Relaxed surfaces of YRhSb (P63mc)

Miller indices refer to the conventional cell with roughly a = 4.5 Å, c = 7.3 Å. A slab's termination, or an adsorbate's site, needn't be the most stable one. Unless it was free, the lattice is the bulk crystal's, which may come from another functional.

A (10-12) slab (10 Rh, 10 Sb and 10 Y atoms), relaxed in r2SCAN with the first 8 atoms held:
30
Lattice="4.5393 0 0 0 10.696 0 0 0 27.3572" pbc="T T F"
Rh 2.27 9.93 11.711
Sb 2.27 7.536 12.981
Rh 0 2.656 13.488
Y 2.27 4.498 13.553
Y 0 9.846 13.553
Sb 2.27 1.224 13.869
Rh 0 7.041 14.377
Sb 0 4.646 15.646
Sb 2.27 2.909 7.94
Y 0 4.995 8.039
Sb 2.27 7.075 8.241
Y 2.27 10.319 8.317
Rh 0 8.412 8.519
Rh 0 1.965 8.986
Rh 2.27 4.979 10.071
Sb 0 10.34 10.343
Y 2.27 1.929 10.937
Y 0 7.161 10.874
Sb 0 3.991 11.109
Y 0 1.714 16.095
Y 2.27 6.947 16.255
Rh 2.27 10.534 16.463
Sb 0 9.076 16.578
Rh 2.27 4.117 17.198
Rh 0 0.401 18.434
Sb 2.27 1.702 18.437
Rh 0 7.364 18.551
Y 0 4.072 18.873
Y 2.27 9.204 18.986
Sb 2.27 6.091 19.299

A (10-13) slab (12 Rh, 12 Sb and 12 Y atoms), relaxed in r2SCAN with the first 14 atoms held:
36
Lattice="4.5393 0 0 2.2696 13.8446 0 0 0 27.6315" pbc="T T F"
Y 4.539 5.708 11.745
Sb 4.539 8.798 11.768
Y 2.27 10.955 12.775
Rh 2.27 8.044 13.043
Rh 4.539 0.563 13.386
Sb 4.539 12.93 13.484
Y 2.27 2.359 13.804
Sb 2.27 5.45 13.827
Y 4.539 7.607 14.834
Rh 4.539 4.695 15.102
Rh 4.539 11.059 15.445
Sb 2.27 9.581 15.543
Sb 4.539 2.101 15.886
Y 2.27 12.855 15.863
Sb 2.27 2.089 8.319
Y 4.539 4.087 8.585
Rh 4.539 1 9.104
Sb 2.27 6.001 9.159
Rh 4.539 7.253 9.601
Sb 2.27 12.186 9.557
Y 2.27 9.148 9.714
Rh 2.27 3.707 10.745
Y 2.27 0.224 10.754
Rh 4.539 11.244 10.786
Sb 4.539 2.414 11.388
Y 2.27 4.157 16.912
Rh 2.27 1.217 17.352
Sb 4.539 6.18 17.544
Rh 2.27 7.599 17.452
Rh 2.27 11.137 17.874
Y 4.539 9.332 17.968
Sb 4.539 12.474 18.044
Y 4.539 0.898 18.968
Rh 4.539 4.246 19.261
Sb 2.27 2.797 19.781
Y 2.27 5.911 19.777

A (0001) slab (4 Rh, 4 Sb and 4 Y atoms), relaxed in r2SCAN with the first 6 atoms held:
12
Lattice="4.5393 0 0 -2.2696 3.9311 0 0 0 28.1647" pbc="T T F"
Sb 0 2.621 11.276
Rh 2.27 1.31 11.966
Y 0 0 13.263
Sb 2.27 1.31 14.902
Rh 0 2.621 15.592
Y 0 0 16.889
Sb 2.27 1.31 7.761
Rh 0 2.621 8.428
Y 0 0 9.62
Sb 0 2.621 18.608
Rh 2.27 1.31 19.261
Y 0 0 20.433

A (20-23) slab (14 Rh, 14 Sb and 14 Y atoms), relaxed in r2SCAN with the first 16 atoms held:
42
Lattice="4.5393 0 0 2.2696 18.6932 0 0 0 25.2299" pbc="T T F"
Rh 2.27 17.208 10.899
Rh 4.539 2.982 11.153
Sb 4.539 11.379 11.226
Y 2.27 13.748 11.463
Sb 4.539 15.846 11.48
Y 4.539 8.454 12.225
Rh 2.27 6.622 12.424
Rh 2.27 11.088 12.678
Sb 4.539 0.792 12.751
Y 2.27 3.161 12.988
Sb 4.539 5.259 13.005
Y 2.27 16.561 13.75
Rh 4.539 14.728 13.949
Rh 2.27 0.502 14.203
Sb 2.27 8.899 14.276
Y 4.539 11.267 14.513
Y 4.539 2.701 7.801
Rh 2.27 1.014 8.151
Sb 2.27 13.887 8.193
Sb 2.27 18.287 8.32
Rh 2.27 5.404 8.37
Y 4.539 16.152 8.435
Y 2.27 10.989 9.181
Rh 4.539 13.486 9.601
Sb 2.27 7.787 9.74
Rh 4.539 9.18 9.669
Sb 2.27 3.243 9.754
Y 4.539 5.65 9.959
Y 2.27 0.31 10.743
Sb 2.27 13.408 14.566
Y 2.27 5.996 15.243
Rh 4.539 4.165 15.519
Rh 4.539 8.561 15.704
Y 4.539 0.78 15.95
Sb 4.539 16.996 15.99
Sb 2.27 2.866 16.077
Rh 2.27 15.623 16.184
Rh 2.27 11.923 16.698
Y 4.539 13.837 16.86
Sb 4.539 6.345 17.313
Y 2.27 8.673 17.53
Sb 4.539 10.754 17.616
